Relaxed structures from a DFT study of Mn on Mo's site in free-standing monolayer 2H-MoTe2

They can include metastable forms and reference structures, such as a clean host or a free molecule. Learned potentials proposed many of the starting structures, and made any amorphous part.

A slab (MnMo35Te72, charge -1, net moment 2 μB), relaxed in rev-vdW-DF2:
108
Lattice="21.2289 0 0 -10.6145 18.3848 0 0 0 20" pbc="T T F"
Te 7.083 2.038 8.198
Te 10.615 2.041 8.192
Te 14.147 2.038 8.197
Te 17.666 2.05 8.169
Te 3.565 2.051 8.166
Te -1.765 5.098 8.163
Te 1.766 5.096 8.165
Te 5.302 5.114 8.204
Te 8.845 5.109 8.192
Te 12.385 5.109 8.192
Te 15.928 5.114 8.204
Te -3.535 8.17 8.187
Te 0 8.153 8.21
Te 3.535 8.17 8.187
Te 7.076 8.177 8.189
Te 10.615 8.18 8.197
Te 14.154 8.177 8.188
Te -5.301 11.233 8.194
Te -1.765 11.23 8.186
Te 1.765 11.229 8.186
Te 5.302 11.233 8.194
Te 8.843 11.249 8.195
Te 12.387 11.249 8.196
Te -7.052 14.296 8.165
Te -3.531 14.296 8.199
Te 0 14.291 8.189
Te 3.531 14.295 8.197
Te 7.053 14.296 8.168
Te 10.615 14.323 8.205
Te -5.288 17.355 8.174
Te -1.762 17.358 8.187
Te 1.762 17.358 8.188
Te 5.287 17.354 8.174
Te 0 1.922 8.339
Te -8.842 17.383 8.264
Te 8.835 17.378 8.254
Mo 17.594 0.044 10
Mo 3.637 0.05 10
Mo 1.861 3.105 10
Mo 5.312 3.061 10
Mo 8.851 3.066 10
Mo 12.379 3.065 10
Mo 15.917 3.061 10
Mo 19.373 3.109 10
Mo -3.508 6.138 10
Mo -0.001 6.083 10
Mo 3.509 6.138 10
Mo 7.082 6.14 10
Mo 10.615 6.131 10
Mo 14.149 6.14 10
Mo -5.304 9.188 10
Mo -1.778 9.196 10
Mo 1.779 9.195 10
Mo 5.304 9.188 10
Mo 8.839 9.203 10
Mo 12.391 9.202 10
Mo -3.527 12.248 10
Mo 0 12.248 10
Mo 3.527 12.249 10
Mo -7.062 12.272 10
Mo 7.064 12.27 10
Mo 10.614 12.266 10
Mo -8.784 15.281 10
Mo -5.31 15.319 10
Mo -1.758 15.32 10
Mo 1.759 15.319 10
Mo 5.307 15.318 10
Mo 8.787 15.284 10
Mn 10.603 18.219 10.001
Mo -3.526 18.363 10
Mo 0 18.379 10
Mo 3.527 18.365 10
Te 0 1.922 11.66
Te -8.843 17.383 11.736
Te 8.835 17.379 11.746
Te 7.083 2.038 11.803
Te 10.615 2.041 11.809
Te 14.147 2.038 11.804
Te 3.565 2.051 11.834
Te 17.666 2.05 11.831
Te -1.765 5.098 11.837
Te 1.766 5.096 11.835
Te 5.302 5.114 11.796
Te 8.845 5.109 11.809
Te 12.385 5.11 11.808
Te 15.928 5.114 11.796
Te -3.535 8.17 11.813
Te 0 8.152 11.79
Te 3.535 8.17 11.814
Te 7.076 8.177 11.811
Te 10.615 8.18 11.803
Te 14.154 8.177 11.812
Te -5.301 11.233 11.806
Te -1.765 11.23 11.814
Te 1.765 11.229 11.814
Te 5.302 11.233 11.806
Te 8.843 11.249 11.806
Te 12.387 11.249 11.804
Te -7.053 14.296 11.835
Te -3.532 14.296 11.802
Te 0 14.291 11.811
Te 3.531 14.295 11.803
Te 7.053 14.296 11.833
Te 10.615 14.323 11.795
Te -5.288 17.355 11.827
Te -1.762 17.358 11.814
Te 1.762 17.358 11.813
Te 5.287 17.354 11.826

A slab (MnMo35Te72, charge -2, net moment 3 μB), relaxed in rev-vdW-DF2:
108
Lattice="21.2289 0 0 -10.6145 18.3848 0 0 0 20" pbc="T T F"
Te 3.537 2.042 8.191
Te 7.072 2.03 8.201
Te 10.615 2.037 8.19
Te 14.157 2.029 8.201
Te 17.694 2.04 8.193
Te -1.763 5.135 8.156
Te 1.765 5.134 8.157
Te 5.295 5.11 8.201
Te 8.841 5.104 8.196
Te 12.389 5.103 8.197
Te 15.935 5.109 8.201
Te -3.535 8.18 8.188
Te 0 8.176 8.204
Te 3.535 8.18 8.188
Te 7.072 8.174 8.191
Te 10.615 8.176 8.196
Te 14.157 8.173 8.19
Te -5.297 11.233 8.188
Te -1.764 11.238 8.184
Te 1.764 11.238 8.185
Te 5.297 11.233 8.188
Te 8.837 11.245 8.202
Te 12.393 11.244 8.201
Te -7.05 14.289 8.157
Te -3.534 14.297 8.204
Te 0 14.293 8.184
Te 3.534 14.296 8.204
Te 7.05 14.289 8.158
Te 10.615 14.301 8.192
Te -5.286 17.345 8.157
Te 5.285 17.344 8.156
Te -1.763 17.355 8.188
Te 1.762 17.355 8.188
Te 0 2.028 8.291
Te -8.86 17.371 8.292
Te 8.857 17.369 8.291
Mo 3.657 0.005 10
Mo 17.571 0.001 10
Mn 21.226 0.001 10
Mo 5.304 3.062 10
Mo 8.849 3.056 10
Mo 12.38 3.055 10
Mo 15.925 3.062 10
Mo -1.829 3.166 10
Mo 1.833 3.163 10
Mo -3.509 6.149 10
Mo 0 6.119 10
Mo 3.51 6.15 10
Mo 7.072 6.135 10
Mo 10.615 6.128 10
Mo 14.158 6.135 10
Mo -5.302 9.195 10
Mo -1.774 9.208 10
Mo 1.774 9.208 10
Mo 5.302 9.195 10
Mo 8.837 9.193 10
Mo 12.392 9.192 10
Mo -3.527 12.243 10
Mo 3.527 12.243 10
Mo -7.043 12.27 10
Mo 0 12.256 10
Mo 7.043 12.27 10
Mo 10.615 12.259 10
Mo 8.79 15.215 10
Mo 12.439 15.215 10
Mo -5.315 15.325 10
Mo -1.753 15.317 10
Mo 1.752 15.317 10
Mo 5.314 15.325 10
Mo -3.534 18.349 10
Mo 3.533 18.348 10
Mo 0 18.378 10
Te 0 2.027 11.708
Te -8.859 17.371 11.707
Te 8.858 17.37 11.708
Te 3.537 2.042 11.808
Te 7.072 2.03 11.798
Te 10.615 2.037 11.809
Te 14.157 2.029 11.799
Te 17.694 2.041 11.806
Te -1.763 5.135 11.843
Te 1.765 5.134 11.842
Te 5.295 5.109 11.798
Te 8.841 5.104 11.804
Te 12.389 5.103 11.803
Te 15.935 5.109 11.798
Te -3.535 8.18 11.811
Te 0 8.176 11.796
Te 3.535 8.18 11.812
Te 7.072 8.173 11.809
Te 10.615 8.176 11.804
Te 14.158 8.173 11.809
Te -5.297 11.233 11.812
Te -1.764 11.238 11.815
Te 1.763 11.238 11.815
Te 5.297 11.233 11.812
Te 8.837 11.245 11.798
Te 12.393 11.244 11.799
Te -7.05 14.289 11.842
Te -3.534 14.297 11.795
Te 0 14.293 11.815
Te 3.534 14.296 11.796
Te 7.05 14.289 11.843
Te 10.615 14.301 11.808
Te -5.286 17.345 11.842
Te 5.285 17.344 11.844
Te -1.763 17.355 11.812
Te 1.762 17.355 11.812
